Relaxed point defects in K2SrTh2Mo6O24 (P-1)

Each is one defect in a periodic cell, named by the atoms that it adds and removes. Nearby atoms may have rearranged, and its site needn't be the most stable one. Unless it was free, the lattice is the bulk crystal's, which may come from another functional.

As in place of one Mo atom (AsK8Mo23O96Sr4Th8, charge -1), loosely relaxed in r2SCAN:
140
Lattice="-6.9739 -8.2988 0.0009 -9.0168 8.1812 -0.0089 3.5847 3.6772 -15.159" pbc="T T T"
Mo -5.964 1.527 -15.129
Mo -7.001 9.767 -15.125
Mo -9.017 0.77 -14.865
Mo -1.032 0.853 -14.883
O -7.3 0.195 -14.252
O 0.68 0.258 -14.257
O -9.238 5.518 -14.259
O -6.104 3.007 -14.234
O 1.885 3.066 -14.221
O -1.232 5.561 -14.236
O -5.712 -2.078 -13.991
O -2.045 -0.396 -14.038
O -4.768 0.676 -13.979
O -6.747 6.154 -13.99
O -3.066 7.837 -14.013
O -5.802 8.907 -13.982
O -2.961 -2.858 -13.886
O -9.271 2.206 -13.936
O -1.292 2.275 -13.936
O -3.973 5.361 -13.864
Th -4.021 -1.073 -12.724
K -11.83 2.961 -12.723
K -3.833 2.999 -12.69
Sr -7.819 4.105 -12.75
Sr 0.174 4.14 -12.739
Th -5.069 7.152 -12.722
O -4.953 -2.874 -11.35
O -11.086 0.687 -11.307
O -3.08 0.736 -11.259
O -5.977 5.362 -11.323
O -2.238 -1.971 -11.182
O -6.308 2.287 -11.171
O 1.668 2.344 -11.165
O -9.412 2.856 -11.168
O -3.266 6.263 -11.186
O -7.56 -2.474 -11.061
O -5.696 -0.395 -11.095
O -1.426 2.911 -11.126
O -6.721 7.838 -11.071
O -8.356 0.217 -11.041
O -0.366 0.262 -10.961
O -8.576 5.77 -11.034
Mo -9.722 1.339 -10.391
Mo -1.752 1.423 -10.299
Mo -6.56 0.945 -10.126
Mo -7.615 9.192 -10.121
Mo -8.939 -1.841 -10.038
Mo -9.974 6.416 -10.026
Mo -5.807 -2.227 -9.865
Mo -6.834 6.012 -9.838
O -7.133 -1.056 -9.095
O -8.007 1.691 -9.059
O -8.149 7.168 -9.062
O -6.203 -3.738 -9.029
O -9.789 -0.441 -9.019
O -1.805 -0.41 -8.954
O -0.009 1.767 -9.007
O -7.231 4.502 -8.983
O -4.416 -1.628 -8.944
O -10.598 2.034 -8.851
O -10.12 5.057 -8.885
O -2.11 5.132 -8.874
O -5.447 6.621 -8.902
O -5.351 1.112 -8.827
O -2.611 2.083 -8.796
O -6.38 9.358 -8.828
K -3.595 -4.401 -8.51
K -4.587 3.829 -8.491
Th -11.525 0.143 -7.562
Th -8.867 3.336 -7.629
Th -3.605 0.112 -7.46
Th -0.788 3.504 -7.508
K -8.838 7.975 -6.678
K -7.721 -0.43 -6.518
O -6.002 -5.888 -6.31
O -6.843 -3.148 -6.257
O -10.31 -1.563 -6.285
O -9.774 1.446 -6.339
O -1.811 1.547 -6.293
O -7.059 2.429 -6.336
O -8.002 5.164 -6.285
O -2.221 -1.517 -6.249
O -5.09 -1.056 -6.209
O -10.627 3.934 -6.179
O -6.215 7.285 -6.208
O -4.252 -3.645 -6.075
O -12.356 1.788 -6.124
O -4.417 1.872 -6.103
O -2.639 4.025 -6.15
O -5.298 4.62 -6.09
As -5.47 -2.529 -5.326
Mo -6.632 5.793 -5.34
Mo -2.436 -2.874 -5.134
Mo -3.502 5.402 -5.124
Mo -4.795 -5.671 -5.01
Mo -5.852 2.621 -5.029
Mo -10.655 2.12 -4.796
Mo -2.693 2.228 -4.79
O -3.881 -2.245 -4.17
O -5.644 -4.348 -4.07
O -12.017 3.233 -4.13
O -4.077 3.365 -4.141
O -6.737 3.975 -4.092
O -4.904 6.046 -4.131
O -9.207 -2.68 -3.954
O -6.407 -1.872 -3.976
O -10.936 0.605 -4.008
O -3 0.717 -4.001
O -14.035 1.16 -3.971
O -6.115 1.295 -3.966
O -9.303 2.813 -3.889
O -1.342 2.907 -3.869
O -10.218 5.497 -3.927
O -7.503 6.448 -3.872
Th -7.333 -3.53 -2.531
Sr -4.639 -0.537 -2.506
K -0.592 0.64 -2.461
Sr -12.599 -0.575 -2.432
K -8.569 0.586 -2.445
Th -8.377 4.655 -2.439
O -8.419 -1.777 -1.316
O -11.128 1.32 -1.255
O -3.128 1.385 -1.251
O -9.449 6.462 -1.304
O -6.609 -5.304 -1.226
O -9.339 -4.241 -1.162
O -5.672 -2.552 -1.204
O -7.633 2.908 -1.189
O -10.368 3.993 -1.154
O -6.686 5.667 -1.191
O -14.307 0.53 -0.965
O -4.08 -4.835 -0.936
O -11.165 -1.986 -0.943
O -3.179 -1.912 -0.946
O -6.293 0.571 -0.948
O -5.103 3.395 -0.915
Mo -11.391 2.746 -0.314
Mo -3.373 2.816 -0.316
Mo -5.428 -6.159 -0.083
Mo -6.424 2.049 -0.051

As in place of one Mo atom (AsK8Mo23O96Sr4Th8, charge +1), loosely relaxed in r2SCAN:
140
Lattice="-6.9739 -8.2988 0.0009 -9.0168 8.1812 -0.0089 3.5847 3.6772 -15.159" pbc="T T T"
Mo -5.955 1.491 -15.137
Mo -0.934 0.97 -14.997
Mo -6.931 9.732 -15.037
Mo -9.009 0.736 -14.848
O -9.053 5.057 -14.432
O -7.284 0.15 -14.262
O -1.954 -0.5 -14.174
O -6.067 2.966 -14.234
O 1.887 3.047 -14.192
O -1.283 5.543 -14.232
O -8.301 8.475 -14.248
O -2.986 -2.706 -13.994
O -5.775 -2.117 -13.969
O -4.738 0.624 -14.018
O -1.339 2.272 -13.953
O -6.815 6.131 -13.962
O -3.071 7.801 -14.006
O -5.727 8.919 -13.957
O -9.214 2.13 -13.858
O -4.032 5.354 -13.87
K -11.644 3.11 -12.877
Th -4.075 -1.118 -12.719
K -3.811 2.988 -12.727
Sr 0.166 4.15 -12.726
Th -5.015 7.129 -12.674
Sr -7.707 3.96 -12.646
O -4.965 -2.888 -11.299
O -11.086 0.698 -11.308
O -3.083 0.719 -11.326
O -5.949 5.363 -11.296
O -2.239 -1.998 -11.217
O 1.653 2.334 -11.183
O -1.415 2.887 -11.162
O -3.261 6.272 -11.185
O -5.71 -0.413 -11.055
O -6.294 2.275 -11.149
O -9.408 2.865 -11.128
O -8.569 5.753 -11.071
O -6.705 7.832 -11.081
O -7.566 -2.482 -11.026
O -8.361 0.22 -11.013
O -0.364 0.246 -11.027
Mo -9.733 1.345 -10.37
Mo -1.738 1.376 -10.382
Mo -6.579 0.939 -10.1
Mo -9.963 6.392 -10.079
Mo -7.594 9.186 -10.137
Mo -8.946 -1.838 -10.014
Mo -5.826 -2.235 -9.824
Mo -6.831 6.026 -9.823
O -7.16 -1.065 -9.062
O -8.161 7.181 -9.09
O -6.233 -3.739 -8.97
O -9.805 -0.442 -9.001
O -1.815 -0.405 -9.022
O -8.012 1.69 -9.028
O -0.02 1.732 -9.042
O -7.249 4.52 -8.979
O -4.451 -1.623 -8.88
O -2.618 2.076 -8.855
O -10.122 5.067 -8.907
O -2.145 5.116 -8.875
O -5.457 6.633 -8.878
O -5.367 1.101 -8.799
O -10.61 2.037 -8.835
O -6.375 9.375 -8.842
K -3.592 -4.387 -8.517
K -4.626 3.827 -8.517
Th -8.896 3.369 -7.613
Th -0.892 3.388 -7.616
Th -11.535 0.175 -7.535
Th -3.529 0.193 -7.543
K -8.843 7.943 -6.662
K -7.795 -0.262 -6.631
O -6.06 -5.835 -6.289
O -6.963 -3.079 -6.287
O -10.282 -1.547 -6.287
O -2.298 -1.509 -6.257
O -9.808 1.487 -6.322
O -1.828 1.524 -6.339
O -7.063 2.466 -6.342
O -7.974 5.191 -6.258
O -5.17 -0.963 -6.184
O -2.631 4.012 -6.168
O -6.201 7.307 -6.187
O -4.26 -3.635 -6.07
O -12.414 1.829 -6.112
O -4.417 1.882 -6.127
O -10.615 3.96 -6.146
O -5.27 4.638 -6.078
Mo -5.59 -2.469 -5.34
Mo -6.602 5.814 -5.317
Mo -2.455 -2.838 -5.089
Mo -3.486 5.413 -5.143
Mo -4.826 -5.632 -5.012
Mo -5.848 2.632 -5.046
Mo -10.68 2.18 -4.781
Mo -2.706 2.226 -4.808
O -5.707 -4.266 -4.085
O -3.852 -2.199 -4.104
O -12.048 3.307 -4.122
O -4.064 3.351 -4.141
O -6.717 3.984 -4.085
O -4.856 6.068 -4.117
O -9.159 -2.709 -3.987
O -11.003 0.657 -4.026
O -3.008 0.712 -4.025
O -6.109 1.288 -4.002
O -6.475 -1.805 -3.873
O -14.062 1.239 -3.925
O -9.323 2.832 -3.858
O -1.335 2.878 -3.895
O -10.178 5.55 -3.948
O -7.452 6.471 -3.836
K -8.519 0.525 -2.551
Th -7.406 -3.605 -2.498
Sr -4.652 -0.458 -2.497
Sr -12.569 -0.537 -2.375
K -0.701 0.623 -2.393
Th -8.352 4.671 -2.438
O -10.946 1.36 -1.352
O -6.585 -5.445 -1.345
O -8.43 -1.814 -1.339
O -9.449 6.472 -1.261
O -9.347 -4.297 -1.168
O -5.672 -2.592 -1.229
O -3.184 1.349 -1.231
O -7.657 2.911 -1.198
O -10.365 4.025 -1.142
O -6.705 5.715 -1.146
O -11.167 -1.999 -0.927
O -3.199 -1.887 -0.948
O -6.334 0.563 -0.946
O -5.131 3.387 -0.912
O -13.085 3.274 -0.833
O -13.667 0.904 -0.252
Mo -11.296 2.701 -0.342
Mo -3.413 2.789 -0.297
Mo -6.47 2.044 -0.052
As -5.547 -5.686 -0.029

As in place of one Mo atom (AsK8Mo23O96Sr4Th8, charge +3), loosely relaxed in r2SCAN:
140
Lattice="-6.9739 -8.2988 0.0009 -9.0168 8.1812 -0.0089 3.5847 3.6772 -15.159" pbc="T T T"
Mo -0.932 1.002 -15.059
Mo -5.935 1.516 -15.134
Mo -6.916 9.696 -15.026
Mo -8.987 0.773 -14.85
O -10.307 4.765 -14.603
O -7.259 0.148 -14.278
O -6.06 3.003 -14.257
O -1.17 5.568 -14.261
O -8.328 8.373 -14.329
O -3.34 -2.723 -14.192
O 1.869 2.993 -14.175
O -2.096 -0.499 -14.13
O -5.643 -2.134 -14.037
O -4.751 0.665 -13.982
O -1.341 2.242 -13.953
O -9.156 5.208 -14.046
O -6.799 6.119 -13.975
O -3.01 7.789 -14.032
O -5.731 8.877 -13.966
O -9.222 2.164 -13.867
O -3.955 5.35 -13.859
K -3.821 3.018 -12.668
Sr 0.187 4.159 -12.698
Th -4.126 -1.004 -12.577
K -11.805 3.154 -12.643
Th -4.966 7.105 -12.632
Sr -7.62 3.879 -12.532
O -4.958 -2.873 -11.295
O -2.21 -2.001 -11.324
O -11.083 0.693 -11.328
O -3.086 0.755 -11.303
O -5.915 5.358 -11.298
O 1.689 2.34 -11.193
O -1.397 2.906 -11.166
O -3.241 6.254 -11.178
O -0.346 0.267 -11.06
O -6.245 2.266 -11.086
O -9.399 2.851 -11.106
O -8.545 5.756 -11.102
O -6.683 7.83 -11.099
O -7.55 -2.477 -11.015
O -5.723 -0.413 -11.018
O -8.347 0.222 -11.002
Mo -9.733 1.32 -10.371
Mo -1.704 1.399 -10.38
Mo -7.576 9.18 -10.161
Mo -9.958 6.386 -10.133
Mo -8.933 -1.847 -9.998
Mo -6.582 0.948 -10.028
Mo -5.824 -2.242 -9.8
Mo -6.823 6.021 -9.828
O -1.805 -0.427 -9.069
O -0.009 1.725 -9.061
O -8.164 7.172 -9.126
O -6.217 -3.754 -8.963
O -7.153 -1.071 -9.035
O -9.803 -0.441 -9.012
O -8.009 1.681 -9.003
O -7.252 4.511 -9.004
O -10.133 5.057 -8.976
O -4.437 -1.633 -8.879
O -2.585 2.073 -8.852
O -2.126 5.111 -8.865
O -5.461 6.631 -8.878
O -5.355 1.082 -8.754
O -10.61 2.025 -8.838
O -6.381 9.366 -8.848
K -4.608 3.824 -8.556
K -3.59 -4.399 -8.509
Th -3.493 0.174 -7.551
Th -8.909 3.38 -7.625
Th -0.865 3.381 -7.61
Th -11.539 0.177 -7.548
K -8.821 7.945 -6.704
K -7.799 -0.279 -6.578
O -1.818 1.52 -6.354
O -7.072 2.462 -6.362
O -6.032 -5.844 -6.274
O -6.947 -3.087 -6.283
O -10.302 -1.559 -6.343
O -2.264 -1.511 -6.252
O -9.809 1.486 -6.319
O -7.987 5.19 -6.286
O -5.145 -0.965 -6.202
O -2.638 4.006 -6.198
O -6.206 7.3 -6.198
O -4.235 -3.631 -6.078
O -12.394 1.807 -6.08
O -4.413 1.874 -6.143
O -10.604 3.96 -6.144
O -5.281 4.625 -6.115
Mo -5.555 -2.474 -5.368
Mo -6.61 5.8 -5.348
Mo -3.497 5.404 -5.205
Mo -2.427 -2.837 -5.083
Mo -5.849 2.62 -5.081
Mo -4.808 -5.645 -4.989
Mo -10.662 2.176 -4.775
Mo -2.715 2.226 -4.832
O -4.064 3.351 -4.163
O -4.859 6.05 -4.163
O -5.685 -4.262 -4.088
O -3.832 -2.203 -4.106
O -3.004 0.706 -4.058
O -12.033 3.306 -4.118
O -6.713 3.981 -4.109
O -9.175 -2.669 -4.043
O -10.951 0.669 -3.973
O -6.12 1.289 -4.024
O -6.446 -1.79 -3.891
O -14.051 1.229 -3.898
O -9.301 2.846 -3.863
O -1.335 2.891 -3.941
O -10.156 5.55 -3.935
O -7.455 6.458 -3.852
Th -7.454 -3.546 -2.638
Sr -4.663 -0.426 -2.574
K -0.612 0.523 -2.612
Sr -12.523 -0.619 -2.483
K -8.541 0.573 -2.48
Th -8.31 4.656 -2.488
O -6.674 -5.465 -1.475
O -8.423 -1.799 -1.344
O -3.106 1.364 -1.319
O -9.47 6.43 -1.258
O -9.311 -4.269 -1.194
O -5.725 -2.629 -1.211
O -11.254 1.298 -1.173
O -7.602 2.905 -1.183
O -10.378 3.933 -1.194
O -6.69 5.715 -1.151
O -5.068 3.371 -0.979
O -11.159 -2 -0.928
O -3.226 -1.854 -0.949
O -6.271 0.57 -0.925
O -4.2 -4.983 -0.795
Mo -3.38 2.793 -0.402
Mo -11.358 2.765 -0.276
As -5.761 -5.507 -0.077
Mo -6.417 2.053 -0.044

As in place of one Mo atom (AsK8Mo23O96Sr4Th8, atomic moments summing to 0.8 μB), loosely relaxed in r2SCAN:
140
Lattice="-6.9739 -8.2988 0.0009 -9.0168 8.1812 -0.0089 3.5847 3.6772 -15.159" pbc="T T T"
Mo -5.973 1.508 -15.13
Mo -6.992 9.777 -15.12
Mo -9.018 0.738 -14.863
Mo -1.035 0.92 -14.817
O -9.346 5.193 -14.356
O -7.304 0.16 -14.256
O 0.675 0.258 -14.257
O -6.097 2.994 -14.242
O 1.937 3.077 -14.22
O -1.278 5.563 -14.221
O -2.871 -2.674 -13.952
O -5.75 -2.11 -13.976
O -4.783 0.647 -13.989
O -1.207 2.432 -13.991
O -6.876 6.12 -13.96
O -3.086 7.812 -14.013
O -5.815 8.86 -13.988
O -9.245 2.15 -13.899
O -4.042 5.366 -13.875
O -2.06 -0.137 -13.835
K -11.682 3.047 -12.899
K -3.779 2.98 -12.772
Th -4.02 -1.107 -12.748
Sr -7.783 4.001 -12.702
Sr 0.202 4.157 -12.735
Th -5.058 7.165 -12.708
O -4.943 -2.88 -11.3
O -11.094 0.695 -11.311
O -3.114 0.742 -11.259
O -5.974 5.362 -11.324
O -2.248 -1.976 -11.172
O -6.328 2.275 -11.179
O 1.667 2.339 -11.171
O -1.42 2.897 -11.158
O -3.263 6.275 -11.2
O -5.704 -0.408 -11.07
O -9.416 2.858 -11.141
O -8.585 5.755 -11.063
O -6.722 7.833 -11.082
O -7.557 -2.48 -11.043
O -8.369 0.214 -11.03
O -0.369 0.263 -11.017
Mo -9.736 1.337 -10.379
Mo -1.739 1.39 -10.368
Mo -6.571 0.938 -10.123
Mo -7.593 9.188 -10.129
Mo -8.945 -1.841 -10.042
Mo -9.965 6.394 -10.043
Mo -5.81 -2.225 -9.837
Mo -6.834 6.012 -9.845
O -7.152 -1.055 -9.084
O -8.162 7.175 -9.088
O -6.229 -3.723 -8.977
O -9.802 -0.448 -9.01
O -1.797 -0.396 -8.988
O -8.013 1.681 -9.04
O -0.01 1.742 -9.033
O -7.246 4.507 -8.995
O -4.444 -1.611 -8.879
O -10.124 5.055 -8.888
O -2.137 5.118 -8.891
O -5.459 6.621 -8.899
O -5.355 1.123 -8.825
O -10.607 2.028 -8.838
O -2.602 2.091 -8.824
O -6.37 9.359 -8.835
K -3.597 -4.401 -8.517
K -4.615 3.837 -8.527
Th -8.878 3.349 -7.623
Th -0.881 3.408 -7.613
Th -11.523 0.142 -7.547
Th -3.529 0.198 -7.542
K -7.788 -0.287 -6.65
K -8.813 7.949 -6.648
O -6.032 -5.814 -6.334
O -6.947 -3.079 -6.266
O -10.262 -1.565 -6.272
O -2.282 -1.505 -6.264
O -9.797 1.464 -6.328
O -1.804 1.516 -6.318
O -7.05 2.433 -6.341
O -7.963 5.165 -6.286
O -5.164 -0.962 -6.168
O -10.606 3.946 -6.158
O -2.609 3.997 -6.159
O -6.18 7.282 -6.197
O -4.242 -3.632 -6.068
O -12.387 1.81 -6.127
O -4.399 1.862 -6.122
O -5.259 4.61 -6.09
Mo -5.578 -2.464 -5.312
Mo -6.587 5.779 -5.341
Mo -2.444 -2.845 -5.111
Mo -3.452 5.393 -5.119
Mo -4.816 -5.636 -5.036
Mo -5.833 2.605 -5.043
Mo -10.673 2.159 -4.79
Mo -2.677 2.212 -4.783
O -5.686 -4.294 -4.078
O -3.833 -2.21 -4.104
O -12.042 3.278 -4.13
O -4.049 3.34 -4.14
O -6.706 3.959 -4.096
O -4.847 6.031 -4.126
O -9.137 -2.728 -3.965
O -10.978 0.643 -4.012
O -2.997 0.701 -4.001
O -14.073 1.203 -4.002
O -6.093 1.27 -3.992
O -10.17 5.526 -3.967
O -9.312 2.817 -3.875
O -1.32 2.864 -3.864
O -7.45 6.434 -3.868
O -6.44 -1.823 -3.838
K -8.548 0.537 -2.496
Th -8.345 4.655 -2.458
Th -7.331 -3.638 -2.404
Sr -12.587 -0.581 -2.426
Sr -4.612 -0.516 -2.415
K -0.618 0.612 -2.384
O -8.427 -1.812 -1.314
O -11.131 1.336 -1.26
O -9.418 6.424 -1.292
O -6.628 -5.407 -1.216
O -9.36 -4.277 -1.157
O -5.662 -2.57 -1.158
O -3.169 1.357 -1.227
O -7.66 2.901 -1.201
O -10.411 3.958 -1.184
O -6.686 5.662 -1.181
O -3.133 -1.897 -0.95
O -11.174 -2.002 -0.935
O -14.199 0.543 -0.918
O -6.331 0.565 -0.93
O -5.13 3.38 -0.915
O -4.199 -4.893 -0.763
Mo -11.389 2.745 -0.312
Mo -3.407 2.794 -0.296
As -5.422 -6.123 -0.147
Mo -6.463 2.048 -0.043

As in place of one Mo atom (AsK8Mo23O96Sr4Th8, charge +2, atomic moments summing to 0.8 μB), loosely relaxed in r2SCAN:
140
Lattice="-6.9739 -8.2988 0.0009 -9.0168 8.1812 -0.0089 3.5847 3.6772 -15.159" pbc="T T T"
Mo -5.962 1.504 -15.12
Mo -0.931 1.065 -15.025
Mo -6.913 9.757 -15.028
Mo -9.02 0.736 -14.833
O -8.986 4.682 -14.604
O -7.292 0.159 -14.252
O 0.686 0.277 -14.308
O -2.021 -0.418 -14.171
O -6.075 2.979 -14.216
O 1.894 3.056 -14.169
O -1.288 5.552 -14.239
O -2.993 -2.724 -13.988
O -5.773 -2.1 -13.959
O -4.758 0.641 -13.99
O -1.349 2.336 -13.957
O -6.86 6.124 -13.978
O -3.086 7.782 -14.017
O -4.05 5.352 -13.888
O -5.747 8.91 -13.949
O -9.248 2.086 -13.796
Th -4.119 -1.076 -12.665
K -3.825 3.007 -12.684
K -11.755 3.117 -12.695
Sr 0.152 4.177 -12.71
Th -4.985 7.117 -12.648
Sr -7.651 3.889 -12.546
O -4.958 -2.889 -11.285
O -11.083 0.691 -11.31
O -3.085 0.727 -11.315
O -5.937 5.36 -11.305
O -2.24 -1.989 -11.245
O 1.674 2.339 -11.182
O -1.414 2.892 -11.155
O -3.248 6.259 -11.183
O -6.261 2.261 -11.101
O -9.401 2.859 -11.092
O -8.569 5.752 -11.099
O -6.699 7.83 -11.085
O -7.556 -2.479 -11.01
O -5.707 -0.423 -11.022
O -8.351 0.217 -11.003
O -0.354 0.254 -11.036
Mo -9.732 1.324 -10.364
Mo -1.732 1.379 -10.38
Mo -9.963 6.389 -10.103
Mo -7.591 9.187 -10.144
Mo -8.942 -1.846 -10.003
Mo -6.577 0.931 -10.05
Mo -5.821 -2.24 -9.802
Mo -6.828 6.028 -9.828
O -8.163 7.169 -9.106
O -6.228 -3.745 -8.958
O -7.159 -1.068 -9.043
O -9.805 -0.441 -9.005
O -1.808 -0.415 -9.034
O -8.006 1.679 -9.009
O -0.014 1.73 -9.046
O -7.254 4.513 -9.007
O -4.444 -1.637 -8.861
O -10.129 5.059 -8.939
O -2.14 5.112 -8.867
O -5.458 6.627 -8.881
O -5.363 1.08 -8.759
O -10.612 2.027 -8.833
O -2.608 2.067 -8.848
O -6.381 9.365 -8.84
K -3.593 -4.394 -8.494
K -4.622 3.82 -8.548
Th -8.906 3.382 -7.626
Th -0.879 3.385 -7.615
Th -11.537 0.181 -7.538
Th -3.505 0.176 -7.538
K -8.83 7.948 -6.682
K -7.791 -0.263 -6.603
O -7.059 2.476 -6.373
O -6.05 -5.836 -6.272
O -6.955 -3.082 -6.284
O -10.283 -1.546 -6.319
O -9.805 1.496 -6.33
O -1.819 1.526 -6.339
O -7.978 5.196 -6.288
O -2.282 -1.509 -6.246
O -5.157 -0.963 -6.179
O -2.628 4.012 -6.185
O -6.2 7.309 -6.207
O -4.253 -3.636 -6.058
O -12.408 1.825 -6.096
O -4.408 1.882 -6.138
O -10.613 3.965 -6.144
O -5.266 4.641 -6.113
Mo -6.603 5.81 -5.351
Mo -5.582 -2.47 -5.341
Mo -3.484 5.414 -5.182
Mo -2.445 -2.835 -5.075
Mo -5.845 2.634 -5.08
Mo -4.82 -5.631 -4.993
Mo -10.669 2.186 -4.786
Mo -2.708 2.236 -4.817
O -4.067 3.361 -4.162
O -4.857 6.061 -4.153
O -5.704 -4.262 -4.075
O -3.846 -2.196 -4.096
O -12.039 3.309 -4.113
O -6.713 3.993 -4.119
O -9.17 -2.683 -4.014
O -10.973 0.658 -4.029
O -3.005 0.72 -4.039
O -6.122 1.297 -4.035
O -6.473 -1.794 -3.878
O -14.052 1.243 -3.898
O -9.311 2.844 -3.869
O -1.34 2.896 -3.906
O -10.168 5.549 -3.937
O -7.444 6.477 -3.864
Th -7.455 -3.56 -2.552
K -8.507 0.534 -2.567
Sr -12.517 -0.599 -2.457
Sr -4.665 -0.41 -2.547
K -0.666 0.599 -2.485
Th -8.304 4.678 -2.473
O -6.621 -5.432 -1.373
O -10.955 1.377 -1.352
O -8.441 -1.8 -1.327
O -9.35 -4.275 -1.162
O -5.677 -2.593 -1.234
O -3.173 1.368 -1.235
O -7.652 2.918 -1.22
O -10.352 4.038 -1.184
O -9.442 6.477 -1.248
O -6.702 5.736 -1.143
O -6.327 0.575 -0.963
O -11.182 -1.981 -0.902
O -3.202 -1.807 -0.95
O -5.129 3.394 -0.916
O -13.107 3.134 -0.762
Mo -11.264 2.751 -0.366
Mo -3.413 2.8 -0.299
Mo -6.474 2.048 -0.059
As -5.649 -5.568 -0.003
O -13.73 0.769 -0.023
